Relaxed structures from a DFT study of hexafluoroacetylacetone (enol) adsorbed on W(110), with half a layer of O in threefold hollows (2×1)

They can include metastable forms and reference structures, such as a clean host or a free molecule. Learned potentials proposed many of the starting structures, and made any amorphous part.

A slab (C5F6H2O10W64), relaxed in r2SCAN+rVV10 with the first 32 atoms held:
87
Lattice="10.9511 0 0 -3.6504 10.3248 0 0 0 29" pbc="T T F"
W 0.913 1.291 5
W 3.65 1.291 5
W 6.388 1.291 5
W 9.126 1.291 5
W 0 3.872 5
W 2.738 3.872 5
W 5.476 3.872 5
W 8.213 3.872 5
W -0.913 6.453 5
W 1.825 6.453 5
W 4.563 6.453 5
W 7.301 6.453 5
W -1.825 9.034 5
W 0.913 9.034 5
W 3.65 9.034 5
W 6.388 9.034 5
W 0 0 7.235
W 2.738 0 7.235
W 5.476 0 7.235
W 8.213 0 7.235
W -0.913 2.581 7.235
W 1.825 2.581 7.235
W 4.563 2.581 7.235
W 7.301 2.581 7.235
W -1.825 5.162 7.235
W 0.913 5.162 7.235
W 3.65 5.162 7.235
W 6.388 5.162 7.235
W -2.738 7.744 7.235
W 0 7.744 7.235
W 2.738 7.744 7.235
W 5.476 7.744 7.235
W 3.636 1.296 9.44
W 2.715 3.867 9.426
W 1.81 6.463 9.447
W 0.898 9.049 9.444
W 0.899 1.299 9.493
W 6.38 1.294 9.483
W 9.108 1.302 9.462
W -0.032 3.889 9.517
W 5.461 3.875 9.48
W 8.184 3.898 9.509
W -0.924 6.467 9.517
W 4.566 6.455 9.493
W 7.285 6.458 9.505
W -1.832 9.043 9.499
W 3.644 9.041 9.494
W 6.38 9.041 9.466
W 5.396 0.088 11.642
W 4.481 2.685 11.622
W 3.537 5.212 11.626
W 2.635 7.844 11.644
W 10.864 0.089 11.668
W 1.857 2.547 11.688
W 7.274 2.585 11.708
W 9.99 2.608 11.688
W 0.951 5.128 11.686
W 0.033 7.721 11.688
W 5.483 7.751 11.736
W 8.121 7.807 11.691
W -0.877 10.297 11.7
W 4.584 10.32 11.704
W 9.046 5.277 11.784
W 6.361 5.185 11.862
O 6.825 0.902 12.848
O 4.786 6.118 12.844
O 4.05 8.689 12.834
O 1.361 0.894 12.852
O 5.846 3.411 12.903
O 0.503 3.476 12.852
O -0.318 6.087 12.911
O -1.34 8.685 12.859
O 8.84 3.52 13.213
O 8.344 6.405 13.598
C 7.163 5.632 14.062
H -1.887 6.536 14.252
F 6.096 7.771 14.396
C 8.455 3.568 14.512
F 8.839 1.269 14.885
C 7.611 4.515 14.925
C 6.427 6.597 14.983
C 9.035 2.497 15.398
F -0.591 2.658 15.534
F 5.333 6.054 15.505
H 7.26 4.465 15.947
F 7.23 6.96 16.023
F 8.485 2.528 16.616

A slab (C5F6H2O10W64), relaxed in r2SCAN+rVV10 with the first 32 atoms held:
87
Lattice="10.9511 0 0 -3.6504 10.3248 0 0 0 29" pbc="T T F"
W 0.913 1.291 5
W 3.65 1.291 5
W 6.388 1.291 5
W 9.126 1.291 5
W 0 3.872 5
W 2.738 3.872 5
W 5.476 3.872 5
W 8.213 3.872 5
W -0.913 6.453 5
W 1.825 6.453 5
W 4.563 6.453 5
W 7.301 6.453 5
W -1.825 9.034 5
W 0.913 9.034 5
W 3.65 9.034 5
W 6.388 9.034 5
W 0 0 7.235
W 2.738 0 7.235
W 5.476 0 7.235
W 8.213 0 7.235
W -0.913 2.581 7.235
W 1.825 2.581 7.235
W 4.563 2.581 7.235
W 7.301 2.581 7.235
W -1.825 5.162 7.235
W 0.913 5.162 7.235
W 3.65 5.162 7.235
W 6.388 5.162 7.235
W -2.738 7.744 7.235
W 0 7.744 7.235
W 2.738 7.744 7.235
W 5.476 7.744 7.235
W 0.903 1.3 9.5
W 3.632 1.302 9.46
W 6.378 1.3 9.5
W 9.108 1.302 9.461
W -0.009 3.881 9.498
W 2.72 3.883 9.46
W 5.465 3.882 9.499
W 8.194 3.882 9.459
W -0.922 6.464 9.498
W 1.807 6.464 9.461
W 4.553 6.463 9.501
W 7.281 6.465 9.46
W -1.834 9.044 9.5
W 0.895 9.045 9.462
W 3.64 9.044 9.501
W 6.37 9.046 9.461
W 5.378 0.084 11.665
W 10.854 0.084 11.663
W 1.84 2.557 11.717
W 7.316 2.558 11.717
W 4.463 2.663 11.663
W 9.94 2.665 11.664
W 0.926 5.136 11.71
W 6.401 5.137 11.716
W 3.551 5.244 11.665
W 9.021 5.242 11.652
W 0.019 7.722 11.719
W 5.493 7.719 11.719
W 2.641 7.827 11.665
W 8.111 7.827 11.662
W -0.896 10.302 11.717
W 4.58 10.302 11.717
O -0.497 6.057 12.848
O 1.336 0.908 12.858
O 6.81 0.91 12.856
O 0.423 3.491 12.859
O 5.895 3.489 12.854
O 4.984 6.071 12.857
O -1.403 8.655 12.858
O 4.075 8.658 12.853
H -1.186 7.69 14.936
F 2.441 5.038 15.001
O 0.533 7.74 14.965
F 7.609 4.739 15.05
F 3.077 7.106 15.172
O -1.982 7.162 15.227
C 0.766 6.648 15.488
C 2.234 6.204 15.654
C -1.539 6.056 15.768
C -0.229 5.732 15.944
C 8.28 5.122 16.152
H 0.045 4.787 16.387
F 8.733 4.024 16.762
F 2.517 5.993 16.948
F 7.415 5.733 16.966

The free adsorbate (C5F6H2O2), relaxed in r2SCAN+rVV10:
15
C5F6H2O2
O 1.806 -0.391 -0.964
C 0.959 -0.856 -0.197
C -0.217 -0.162 0.219
C -0.406 1.097 -0.267
O 0.414 1.703 -1.084
C -1.605 1.951 0.099
F -2.438 1.297 0.916
F -2.283 2.301 -0.999
F -1.207 3.071 0.716
C 1.157 -2.284 0.348
F 0.196 -3.091 -0.136
F 2.337 -2.782 0.014
F 1.052 -2.289 1.689
H -0.928 -0.61 0.894
H 1.163 1.044 -1.248

A slab (C5F6H2O10W64), relaxed in rev-vdW-DF2 with the first 32 atoms held:
87
Lattice="10.9873 0 0 -3.6624 10.3589 0 0 0 29.0957" pbc="T T F"
W 0.916 1.295 5.017
W 3.662 1.295 5.017
W 6.409 1.295 5.017
W 9.156 1.295 5.017
W 0 3.885 5.017
W 2.747 3.885 5.017
W 5.494 3.885 5.017
W 8.24 3.885 5.017
W -0.916 6.474 5.017
W 1.831 6.474 5.017
W 4.578 6.474 5.017
W 7.325 6.474 5.017
W -1.831 9.064 5.017
W 0.916 9.064 5.017
W 3.662 9.064 5.017
W 6.409 9.064 5.017
W 0 0 7.259
W 2.747 0 7.259
W 5.494 0 7.259
W 8.24 0 7.259
W -0.916 2.59 7.259
W 1.831 2.59 7.259
W 4.578 2.59 7.259
W 7.325 2.59 7.259
W -1.831 5.179 7.259
W 0.916 5.179 7.259
W 3.662 5.179 7.259
W 6.409 5.179 7.259
W -2.747 7.77 7.259
W 0 7.77 7.259
W 2.747 7.77 7.259
W 5.494 7.77 7.259
W 0.899 1.304 9.524
W 3.645 1.302 9.469
W 6.4 1.3 9.512
W 9.135 1.308 9.491
W -0.034 3.904 9.545
W 2.723 3.882 9.456
W 5.479 3.889 9.513
W 8.211 3.913 9.537
W -0.929 6.488 9.545
W 1.814 6.487 9.476
W 4.581 6.476 9.523
W 7.308 6.479 9.534
W -1.84 9.073 9.529
W 0.899 9.082 9.472
W 3.654 9.072 9.522
W 6.4 9.073 9.494
W 8.254 0 11.736
W 5.407 0.097 11.678
W 10.896 0.096 11.708
W 1.859 2.561 11.721
W 7.291 2.601 11.742
W 10.021 2.619 11.723
W 4.488 2.698 11.662
W 0.947 5.149 11.719
W 3.543 5.236 11.663
W 0.025 7.75 11.72
W 8.14 7.84 11.727
W 2.637 7.877 11.678
W -0.886 10.337 11.732
W 9.071 5.298 11.822
W 5.491 7.779 11.759
W 6.378 5.209 11.904
O 1.369 0.901 12.898
O 6.846 0.91 12.892
O 5.858 3.428 12.949
O 0.507 3.492 12.897
O 4.805 6.146 12.889
O -1.347 8.717 12.9
O 4.066 8.721 12.876
O -0.317 6.115 12.956
O 8.858 3.522 13.255
O 8.372 6.405 13.654
C 7.18 5.646 14.124
H -1.876 6.524 14.31
F 6.137 7.811 14.483
C 8.471 3.563 14.562
F 8.894 1.255 14.944
C 7.617 4.511 14.976
C 6.451 6.618 15.058
C 9.06 2.498 15.461
F -0.595 2.686 15.619
F 5.338 6.078 15.574
H 7.257 4.452 16.003
F 7.264 6.956 16.117
F 8.487 2.52 16.682

A slab (C5F6H2O10W64), relaxed in vdW-DF2 with the first 32 atoms held:
87
Lattice="11.2424 0 0 -3.7475 10.5994 0 0 0 29.7714" pbc="T T F"
W 0.937 1.325 5.133
W 3.747 1.325 5.133
W 6.558 1.325 5.133
W 9.369 1.325 5.133
W 0 3.975 5.133
W 2.811 3.975 5.133
W 5.622 3.975 5.133
W 8.431 3.975 5.133
W -0.937 6.625 5.133
W 1.873 6.625 5.133
W 4.684 6.625 5.133
W 7.495 6.625 5.133
W -1.874 9.274 5.133
W 0.937 9.274 5.133
W 3.747 9.274 5.133
W 6.558 9.274 5.133
W 0 0 7.428
W 2.811 0 7.428
W 5.622 0 7.428
W 8.431 0 7.428
W -0.937 2.65 7.428
W 1.873 2.65 7.428
W 4.684 2.65 7.428
W 7.495 2.65 7.428
W -1.874 5.299 7.428
W 0.937 5.299 7.428
W 3.747 5.299 7.428
W 6.558 5.299 7.428
W -2.811 7.95 7.428
W 0 7.95 7.428
W 2.811 7.95 7.428
W 5.622 7.95 7.428
W 0.92 1.336 9.75
W 3.73 1.331 9.689
W 6.553 1.33 9.736
W 9.35 1.336 9.712
W 2.785 3.971 9.676
W 5.608 3.981 9.736
W 1.859 6.637 9.7
W 4.692 6.624 9.746
W 0.92 9.292 9.69
W 3.742 9.282 9.745
W 6.55 9.284 9.716
W -0.035 3.995 9.776
W 8.403 4.005 9.764
W -0.946 6.638 9.773
W 7.479 6.626 9.755
W -1.881 9.283 9.754
W 5.525 0.088 11.949
W 4.581 2.76 11.931
W 3.625 5.352 11.937
W 2.693 8.067 11.949
W 11.139 0.112 11.984
W 1.921 2.613 11.996
W 7.471 2.64 12.006
W 10.242 2.665 12.002
W 0.993 5.261 11.999
W 0.049 7.926 11.997
W 5.645 7.944 12.031
W 8.329 8.019 11.992
W -0.887 10.57 12.01
W 4.717 10.585 12.013
W 9.27 5.431 12.104
W 6.56 5.319 12.191
O 1.408 0.909 13.178
O 7.005 0.913 13.166
O 5.996 3.488 13.219
O 0.53 3.565 13.171
O -0.313 6.258 13.232
O 4.927 6.269 13.162
O -1.379 8.909 13.173
O 4.179 8.903 13.154
O 9.098 3.62 13.599
O 8.572 6.524 14.05
C 7.367 5.726 14.524
H -1.952 6.637 14.718
C 8.696 3.644 14.914
F 6.286 7.894 14.88
F 9.147 1.31 15.248
C 7.828 4.575 15.348
C 6.604 6.68 15.454
C 9.292 2.566 15.799
F 5.462 6.113 15.927
F -0.602 2.763 15.975
H 7.472 4.492 16.365
F 7.375 7.021 16.569
F 8.71 2.543 17.034
